Relaxed surfaces of Hf7Pd35Te12 (I4/mmm)

Miller indices refer to the conventional cell with roughly a = 4.0 Å, c = 130.3 Å. A slab's termination, or an adsorbate's site, needn't be the most stable one. Unless it was free, the lattice is the bulk crystal's, which may come from another functional.

A (001) slab (Hf7Pd35Te12), relaxed in r2SCAN:
54
Lattice="4.0439 0 0 0 4.0439 0 0 0 77.2028" pbc="T T F"
Te 0 0 7.405
Pd 2.022 0 9.146
Pd 0 2.022 9.146
Pd 0 0 11.063
Hf 2.022 2.022 11.064
Pd 2.022 0 12.979
Pd 0 2.022 12.979
Te 0 0 14.73
Te 2.022 2.022 17.387
Pd 2.022 0 19.136
Pd 0 2.022 19.136
Hf 0 0 21.057
Pd 2.022 2.022 21.055
Pd 2.022 0 22.975
Pd 0 2.022 22.975
Te 2.022 2.022 24.728
Te 0 0 27.34
Pd 2.022 0 29.095
Pd 0 2.022 29.095
Pd 0 0 31.023
Hf 2.022 2.022 30.996
Pd 2.022 0 32.934
Pd 0 2.022 32.934
Te 0 0 34.804
Pd 2.022 0 36.677
Pd 0 2.022 36.677
Pd 0 0 38.601
Hf 2.022 2.022 38.601
Pd 2.022 0 40.526
Pd 0 2.022 40.526
Te 0 0 42.399
Pd 2.022 0 44.269
Pd 0 2.022 44.269
Pd 0 0 46.18
Hf 2.022 2.022 46.207
Pd 2.022 0 48.108
Pd 0 2.022 48.108
Te 0 0 49.863
Te 2.022 2.022 52.475
Pd 2.022 0 54.228
Pd 0 2.022 54.228
Hf 0 0 56.146
Pd 2.022 2.022 56.148
Pd 2.022 0 58.067
Pd 0 2.022 58.067
Te 2.022 2.022 59.815
Te 0 0 62.473
Pd 2.022 0 64.224
Pd 0 2.022 64.224
Pd 0 0 66.14
Hf 2.022 2.022 66.139
Pd 2.022 0 68.057
Pd 0 2.022 68.057
Te 0 0 69.798
